Relaxed structures from a DFT study of In on Si's site at the 90° Shockley partial in Si (Fd-3m)

They can include metastable forms and reference structures, such as a clean host or a free molecule. Learned potentials proposed many of the starting structures, and made any amorphous part.

The defect in the dipole's cell (InSi575, charge -1), relaxed in r2SCAN:
576
Lattice="18.8602 -18.9094 0.0129 21.0645 18.9094 -0.0214 0 0 15.3992" pbc="T T T"
Si 19.638 -16.152 0.021
Si 21.826 -15.35 0.022
Si 15.066 -13.005 0.015
Si 21.737 -12.992 0.015
Si 17.287 -12.208 0.019
Si 23.922 -12.163 0.014
Si 10.55 -9.865 0.019
Si 17.261 -9.841 0.014
Si 23.9 -9.821 0.009
Si 19.487 -9.055 0.013
Si 19.522 -6.694 0.013
Si 26.132 -6.699 0.001
Si 8.26 -5.883 0.012
Si 15.072 -5.897 0.006
Si 21.75 -5.904 0.009
Si 28.345 -5.929 0.024
Si 34.827 -3.662 -0.002
Si 28.4 -3.584 0.033
Si 8.186 -3.51 0
Si 15.171 -3.532 0.005
Si 21.86 -3.544 0.007
Si 3.681 -2.756 0.022
Si 17.445 -2.759 0.005
Si 24.096 -2.753 -0.002
Si 17.741 -0.41 0.013
Si 1.085 0.395 0.034
Si 20.261 2.744 0.006
Si 33.993 2.681 0.001
Si 7.339 2.789 0.003
Si 13.744 2.892 0.017
Si 22.511 3.541 0.005
Si 36.204 3.535 0.004
Si 15.953 3.601 0.007
Si 16.016 5.936 0.01
Si 22.618 5.9 0.004
Si 29.343 5.871 0.046
Si 31.607 6.645 0
Si 18.227 6.704 0.004
Si 24.862 6.679 0.007
Si 18.25 9.049 0.007
Si 24.892 9.046 0.005
Si 11.644 9.06 -0.008
Si 13.85 9.824 0.026
Si 20.457 9.846 0
Si 27.126 9.836 0.017
Si 20.423 12.201 -0.001
Si 27.102 12.209 0.003
Si 16.03 12.92 -0.002
Si 22.631 12.994 -0.003
Si 22.538 15.353 -0.004
Si 18.113 16.131 -0.002
Si 3.35 -0.397 0.084
Si 7.631 0.427 0.073
Si 29.311 3.496 0.06
Si 13.827 12.157 0.059
Si 30.614 -2.852 0.19
Si 13.348 0.61 0.263
Si 31.156 -0.641 0.826
Si 11.135 0.615 1.256
Si 33.369 -0.629 1.708
Si 11.721 -3.425 1.807
Si 10.577 2.866 1.761
Si 16.319 -16.15 1.941
Si 18.52 -15.348 1.946
Si 18.422 -12.991 1.94
Si 25.024 -12.961 1.924
Si 13.893 -12.261 1.938
Si 20.629 -12.2 1.939
Si 13.892 -9.867 1.931
Si 20.598 -9.844 1.934
Si 27.188 -9.822 1.908
Si 16.131 -9.066 1.94
Si 29.406 -9.098 1.928
Si 9.431 -9.038 1.945
Si 22.806 -9.044 1.935
Si 29.406 -6.779 1.935
Si 16.168 -6.689 1.942
Si 22.838 -6.694 1.933
Si 9.436 -6.635 1.932
Si 18.415 -5.91 1.938
Si 25.053 -5.91 1.925
Si 11.688 -5.823 1.871
Si 25.146 -3.558 1.926
Si 18.521 -3.546 1.94
Si 33.765 -2.923 1.942
Si 20.773 -2.755 1.928
Si 14.058 -2.703 1.909
Si 21.053 -0.403 1.908
Si 27.624 -0.431 1.878
Si 23.328 0.385 1.854
Si 37.73 0.401 1.93
Si 23.623 2.737 1.917
Si 4.075 2.76 1.936
Si 16.967 2.751 1.936
Si 32.727 3.37 1.926
Si 19.193 3.541 1.932
Si 25.916 3.487 1.911
Si 6.226 3.607 1.907
Si 12.711 3.727 1.922
Si 32.717 5.79 1.92
Si 19.298 5.896 1.929
Si 25.988 5.868 1.922
Si 12.735 6.034 1.932
Si 14.95 6.735 1.935
Si 21.522 6.695 1.928
Si 8.342 6.766 1.863
Si 14.955 9.062 1.947
Si 21.556 9.055 1.928
Si 28.26 9.051 1.949
Si 17.157 9.836 1.934
Si 23.78 9.846 1.927
Si 17.124 12.176 1.936
Si 23.756 12.211 1.926
Si 19.313 12.983 1.927
Si 25.978 13.012 1.929
Si 19.218 15.334 1.921
Si 21.401 16.141 1.922
Si 21.096 18.502 1.937
Si 31.604 -6.03 2.035
Si 4.834 -3.532 1.951
Si 27.362 -2.787 1.956
Si 7.059 -2.706 1.958
Si 14.529 -0.375 2.009
Si 4.481 0.414 2.003
Si 16.746 0.398 1.959
Si 30.375 2.641 2.024
Si 28.239 6.662 1.975
Si 31.588 -3.71 2.104
Si 6.794 -0.339 2.108
Si 29.804 0.337 2.393
Si 11.235 -0.343 3.463
Si 34.282 0.326 3.699
Si 9.468 3.682 3.696
Si 26.091 -9.07 3.84
Si 12.776 -9.035 3.848
Si 12.793 -6.635 3.826
Si 24.078 -2.761 3.846
Si 10.661 -2.649 3.755
Si 24.295 -0.406 3.82
Si 36.587 -0.421 3.799
Si 26.514 0.364 3.767
Si 33.985 2.693 3.827
Si 13.685 2.779 3.828
Si 22.522 3.537 3.841
Si 36.207 3.526 3.838
Si 22.628 5.901 3.847
Si 9.45 6.006 3.765
Si 24.874 6.683 3.842
Si 24.909 9.06 3.846
Si 22.621 12.984 3.849
Si 22.522 15.341 3.845
Si 18.116 16.138 3.846
Si 19.645 -16.147 3.872
Si 21.831 -15.343 3.872
Si 15.062 -13.016 3.859
Si 21.734 -12.993 3.864
Si 17.286 -12.218 3.863
Si 23.926 -12.195 3.859
Si 10.547 -9.874 3.864
Si 17.262 -9.853 3.86
Si 23.892 -9.852 3.856
Si 19.487 -9.064 3.859
Si 19.522 -6.704 3.857
Si 26.097 -6.742 3.85
Si 28.312 -6.039 3.855
Si 15.055 -5.873 3.864
Si 21.747 -5.908 3.856
Si 8.323 -5.802 3.866
Si 28.334 -3.73 3.865
Si 21.852 -3.552 3.85
Si 34.828 -3.629 3.891
Si 15.129 -3.496 3.87
Si 8.312 -3.388 3.856
Si 3.657 -2.764 3.867
Si 17.422 -2.746 3.865
Si 3.342 -0.404 3.876
Si 17.722 -0.397 3.918
Si 1.112 0.405 3.855
Si 13.431 0.422 3.901
Si 19.993 0.391 3.864
Si 20.272 2.743 3.852
Si 26.987 2.696 3.874
Si 7.295 2.892 3.858
Si 15.901 3.549 3.856
Si 29.351 5.827 3.916
Si 15.993 5.9 3.859
Si 31.607 6.629 3.854
Si 18.209 6.68 3.854
Si 11.643 6.77 3.853
Si 18.24 9.029 3.854
Si 11.64 9.089 3.86
Si 13.861 9.803 3.885
Si 20.446 9.834 3.853
Si 27.145 9.874 3.862
Si 13.849 12.122 3.921
Si 20.416 12.19 3.852
Si 27.144 12.262 3.852
Si 16.027 12.941 3.872
Si 30.467 -2.863 4.029
Si 29.324 3.426 3.974
Si 7.707 0.602 4.124
Si 29.883 -0.617 4.58
Si 9.91 0.606 5.125
Si 27.668 -0.619 5.535
Si 10.445 2.85 5.629
Si 11.711 -3.437 5.74
Si 33.423 -0.437 5.723
Si 37.707 0.391 5.717
Si 8.357 6.747 5.715
Si 16.297 -16.16 5.791
Si 18.505 -15.36 5.795
Si 18.411 -13.001 5.792
Si 25.024 -12.945 5.797
Si 13.938 -12.212 5.785
Si 20.62 -12.211 5.79
Si 20.587 -9.855 5.787
Si 13.914 -9.835 5.772
Si 27.196 -9.83 5.761
Si 16.149 -9.052 5.783
Si 22.794 -9.063 5.781
Si 29.401 -9.067 5.795
Si 9.429 -9.049 5.79
Si 16.181 -6.685 5.779
Si 22.817 -6.718 5.782
Si 29.399 -6.745 5.803
Si 9.434 -6.647 5.787
Si 31.605 -6.006 5.846
Si 18.425 -5.909 5.781
Si 25.027 -5.948 5.776
Si 11.682 -5.834 5.764
Si 18.533 -3.551 5.779
Si 25.086 -3.614 5.779
Si 4.82 -3.545 5.783
Si 27.294 -2.904 5.77
Si 20.782 -2.756 5.777
Si 33.708 -2.802 5.788
Si 7.03 -2.708 5.772
Si 14.019 -2.698 5.818
Si 21.055 -0.405 5.784
Si 4.328 0.409 5.825
Si 16.588 0.403 5.843
Si 23.288 0.401 5.761
Si 16.953 2.745 5.784
Si 4.08 2.772 5.785
Si 23.596 2.751 5.777
Si 19.188 3.532 5.774
Si 25.871 3.526 5.775
Si 32.858 3.499 5.788
Si 6.236 3.63 5.802
Si 12.659 3.58 5.755
Si 12.704 5.924 5.763
Si 19.296 5.89 5.776
Si 25.97 5.893 5.777
Si 32.782 5.875 5.776
Si 14.918 6.685 5.787
Si 21.521 6.685 5.772
Si 28.226 6.669 5.808
Si 14.941 9.022 5.804
Si 21.555 9.045 5.774
Si 28.255 9.055 5.787
Si 17.148 9.806 5.781
Si 23.779 9.834 5.772
Si 17.126 12.146 5.78
Si 23.752 12.199 5.77
Si 19.309 12.982 5.776
Si 25.969 13.003 5.772
Si 19.221 15.34 5.773
Si 21.407 16.144 5.772
Si 21.112 18.509 5.752
Si 31.579 -3.682 5.897
Si 6.533 -0.373 5.885
Si 14.265 -0.337 5.946
Si 30.631 2.679 5.889
Si 31.238 0.369 6.186
Si 9.817 -0.374 7.31
Si 26.731 0.332 7.526
Si 10.411 -2.682 7.597
Si 24.424 -0.411 7.631
Si 34.514 0.359 7.62
Si 9.464 3.674 7.589
Si 9.442 5.996 7.642
Si 19.64 -16.15 7.722
Si 21.828 -15.349 7.721
Si 15.068 -13.002 7.717
Si 21.738 -12.992 7.715
Si 17.289 -12.207 7.719
Si 23.923 -12.163 7.713
Si 10.548 -9.869 7.718
Si 17.261 -9.841 7.714
Si 23.9 -9.821 7.709
Si 12.784 -9.056 7.699
Si 19.486 -9.056 7.712
Si 26.107 -9.04 7.686
Si 12.814 -6.67 7.676
Si 19.519 -6.696 7.712
Si 26.129 -6.7 7.701
Si 8.26 -5.882 7.71
Si 15.07 -5.899 7.706
Si 21.746 -5.906 7.708
Si 28.343 -5.933 7.724
Si 28.386 -3.587 7.732
Si 34.809 -3.639 7.691
Si 8.188 -3.509 7.7
Si 15.169 -3.533 7.705
Si 21.851 -3.547 7.708
Si 3.683 -2.755 7.722
Si 17.443 -2.76 7.704
Si 24.084 -2.757 7.7
Si 17.736 -0.41 7.711
Si 36.729 -0.414 7.672
Si 1.098 0.398 7.731
Si 19.972 0.393 7.691
Si 20.257 2.743 7.703
Si 27.016 2.692 7.662
Si 34.01 2.697 7.721
Si 7.34 2.789 7.703
Si 13.744 2.891 7.717
Si 29.327 3.434 7.744
Si 22.504 3.541 7.701
Si 36.22 3.541 7.709
Si 15.954 3.599 7.708
Si 29.355 5.834 7.719
Si 16.017 5.933 7.713
Si 22.615 5.9 7.701
Si 31.607 6.638 7.701
Si 11.647 6.736 7.683
Si 18.228 6.7 7.703
Si 24.858 6.68 7.702
Si 18.252 9.045 7.706
Si 24.891 9.047 7.701
Si 11.645 9.057 7.691
Si 13.852 9.817 7.725
Si 20.458 9.844 7.7
Si 27.123 9.843 7.708
Si 20.426 12.2 7.699
Si 27.101 12.214 7.699
Si 16.024 12.934 7.692
Si 22.633 12.993 7.697
Si 22.542 15.352 7.695
Si 18.106 16.129 7.694
Si 3.359 -0.396 7.782
Si 7.633 0.427 7.774
Si 13.83 12.148 7.758
Si 30.602 -2.858 7.858
Si 13.35 0.609 7.963
Si 31.141 -0.611 8.36
Si 11.137 0.615 8.956
Si 33.341 -0.612 9.388
Si 11.722 -3.425 9.507
Si 10.578 2.865 9.461
Si 16.32 -16.15 9.648
Si 18.521 -15.348 9.647
Si 18.422 -12.991 9.641
Si 25.024 -12.962 9.624
Si 13.893 -12.26 9.641
Si 20.629 -12.2 9.638
Si 13.892 -9.867 9.632
Si 20.598 -9.844 9.634
Si 27.187 -9.823 9.607
Si 16.131 -9.066 9.641
Si 29.406 -9.101 9.626
Si 9.431 -9.038 9.642
Si 22.805 -9.045 9.635
Si 29.401 -6.784 9.633
Si 16.167 -6.689 9.642
Si 22.835 -6.694 9.632
Si 9.437 -6.635 9.63
Si 18.414 -5.911 9.638
Si 25.049 -5.911 9.626
Si 11.688 -5.823 9.57
Si 25.143 -3.559 9.627
Si 18.519 -3.547 9.641
Si 33.749 -2.906 9.637
Si 20.77 -2.756 9.631
Si 14.059 -2.703 9.609
Si 21.037 -0.404 9.61
Si 27.579 -0.424 9.553
Si 23.303 0.389 9.559
Si 37.734 0.402 9.61
Si 23.613 2.739 9.613
Si 4.075 2.76 9.637
Si 16.967 2.75 9.638
Si 32.726 3.374 9.639
Si 19.194 3.54 9.633
Si 25.903 3.495 9.606
Si 6.226 3.606 9.607
Si 12.712 3.727 9.622
Si 32.717 5.793 9.625
Si 19.299 5.894 9.63
Si 25.983 5.874 9.615
Si 12.735 6.034 9.632
Si 14.95 6.736 9.637
Si 21.522 6.694 9.628
Si 28.237 6.662 9.642
Si 8.341 6.764 9.563
Si 14.954 9.063 9.649
Si 21.557 9.054 9.628
Si 28.26 9.051 9.627
Si 17.157 9.835 9.628
Si 23.781 9.846 9.626
Si 17.124 12.175 9.624
Si 23.756 12.21 9.625
Si 19.312 12.983 9.624
Si 25.979 13.012 9.628
Si 19.217 15.334 9.617
Si 21.401 16.141 9.616
Si 21.098 18.501 9.622
Si 31.598 -6.026 9.719
Si 4.835 -3.532 9.651
Si 27.358 -2.785 9.659
Si 7.059 -2.706 9.658
Si 14.531 -0.375 9.71
Si 4.483 0.414 9.705
Si 16.749 0.397 9.662
Si 30.368 2.649 9.731
Si 31.577 -3.706 9.785
Si 6.795 -0.339 9.809
Si 29.763 0.339 9.962
Si 11.234 -0.343 11.163
Si 34.293 0.323 11.393
Si 9.468 3.682 11.396
Si 26.085 -9.079 11.54
Si 12.777 -9.03 11.548
Si 26.087 -6.754 11.549
Si 12.794 -6.632 11.525
Si 24.08 -2.759 11.548
Si 10.66 -2.65 11.455
Si 24.288 -0.4 11.516
Si 36.591 -0.416 11.471
Si 26.497 0.38 11.455
Si 33.972 2.688 11.545
Si 13.685 2.78 11.528
Si 22.523 3.537 11.543
Si 36.196 3.524 11.543
Si 22.629 5.901 11.547
Si 9.45 6.006 11.465
Si 24.875 6.684 11.542
Si 24.91 9.06 11.546
Si 27.145 12.257 11.548
Si 22.621 12.984 11.548
Si 22.521 15.341 11.543
Si 18.114 16.142 11.538
Si 19.643 -16.149 11.573
Si 21.829 -15.346 11.573
Si 15.061 -13.016 11.562
Si 21.731 -12.996 11.564
Si 17.284 -12.218 11.563
Si 23.923 -12.2 11.559
Si 10.548 -9.869 11.563
Si 17.262 -9.852 11.561
Si 23.887 -9.858 11.556
Si 19.487 -9.063 11.559
Si 19.523 -6.703 11.557
Si 28.3 -6.057 11.553
Si 15.056 -5.871 11.565
Si 21.747 -5.907 11.556
Si 8.323 -5.803 11.565
Si 28.332 -3.755 11.559
Si 21.854 -3.552 11.551
Si 34.833 -3.642 11.574
Si 15.13 -3.495 11.57
Si 8.312 -3.389 11.556
Si 3.656 -2.765 11.566
Si 17.423 -2.746 11.567
Si 3.336 -0.405 11.574
Si 17.724 -0.397 11.623
Si 1.104 0.402 11.551
Si 13.431 0.423 11.601
Si 19.995 0.392 11.573
Si 20.273 2.743 11.554
Si 26.97 2.71 11.564
Si 7.295 2.892 11.558
Si 15.902 3.55 11.557
Si 29.285 3.495 11.642
Si 15.993 5.901 11.56
Si 29.334 5.867 11.588
Si 31.604 6.638 11.555
Si 18.21 6.681 11.553
Si 11.643 6.771 11.553
Si 18.24 9.031 11.551
Si 11.639 9.09 11.56
Si 13.856 9.816 11.582
Si 20.447 9.835 11.553
Si 27.148 9.867 11.554
Si 13.841 12.14 11.618
Si 20.415 12.191 11.55
Si 16.028 12.933 11.557
Si 30.462 -2.894 11.706
Si 7.705 0.602 11.825
Si 29.858 -0.662 12.096
Si 9.908 0.606 12.825
Si 27.692 -0.638 13.169
Si 10.445 2.85 13.329
Si 11.711 -3.435 13.44
Si 33.529 -0.51 13.411
Si 37.694 0.386 13.414
Si 8.357 6.748 13.415
Si 21.101 18.509 13.448
Si 16.292 -16.163 13.491
Si 18.5 -15.362 13.495
Si 18.409 -13.003 13.492
Si 25.023 -12.946 13.497
Si 13.945 -12.193 13.485
Si 20.618 -12.212 13.49
Si 20.585 -9.857 13.487
Si 13.922 -9.822 13.472
Si 27.196 -9.829 13.461
Si 22.793 -9.065 13.481
Si 29.402 -9.064 13.496
Si 9.43 -9.047 13.491
Si 16.155 -9.043 13.483
Si 16.186 -6.678 13.479
Si 22.817 -6.72 13.482
Si 29.401 -6.742 13.502
Si 9.435 -6.646 13.487
Si 25.026 -5.951 13.475
Si 31.601 -5.98 13.549
Si 18.429 -5.905 13.482
Si 11.682 -5.832 13.464
Si 25.095 -3.617 13.477
Si 4.819 -3.55 13.482
Si 18.537 -3.547 13.479
Si 27.304 -2.911 13.464
Si 20.787 -2.753 13.478
Si 33.747 -2.841 13.486
Si 7.028 -2.709 13.472
Si 14.019 -2.697 13.519
Si 21.07 -0.404 13.49
Si 4.32 0.407 13.524
Si 16.589 0.404 13.545
Si 23.309 0.401 13.472
Si 16.955 2.746 13.484
Si 4.078 2.772 13.485
Si 23.601 2.752 13.478
Si 19.19 3.534 13.476
Si 25.871 3.529 13.479
Si 32.824 3.526 13.484
Si 6.235 3.629 13.502
Si 12.658 3.581 13.455
Si 12.703 5.926 13.463
Si 19.297 5.893 13.477
Si 25.971 5.896 13.479
Si 32.796 5.893 13.475
Si 14.916 6.692 13.485
Si 21.524 6.685 13.473
Si 28.224 6.677 13.51
Si 14.938 9.031 13.501
Si 21.556 9.046 13.474
Si 28.255 9.058 13.488
Si 17.148 9.807 13.478
Si 23.781 9.834 13.473
Si 17.125 12.146 13.475
Si 23.751 12.199 13.47
Si 19.307 12.984 13.474
Si 25.971 12.997 13.472
Si 19.217 15.342 13.469
Si 21.405 16.145 13.47
Si 31.587 -3.652 13.603
Si 6.528 -0.375 13.584
Si 14.266 -0.336 13.647
Si 30.548 2.874 13.554
In 31.203 0.447 13.916
Si 9.814 -0.374 15.01
Si 26.812 0.324 15.212
Si 10.41 -2.682 15.297
Si 24.477 -0.411 15.331
Si 34.528 0.342 15.319
Si 9.464 3.674 15.288
Si 9.442 5.997 15.342
Si 12.786 -9.051 15.399
Si 26.108 -9.039 15.386
Si 12.816 -6.667 15.376
Si 36.739 -0.411 15.388
Si 19.979 0.394 15.392
Si 27.029 2.696 15.362
Si 11.646 6.738 15.383
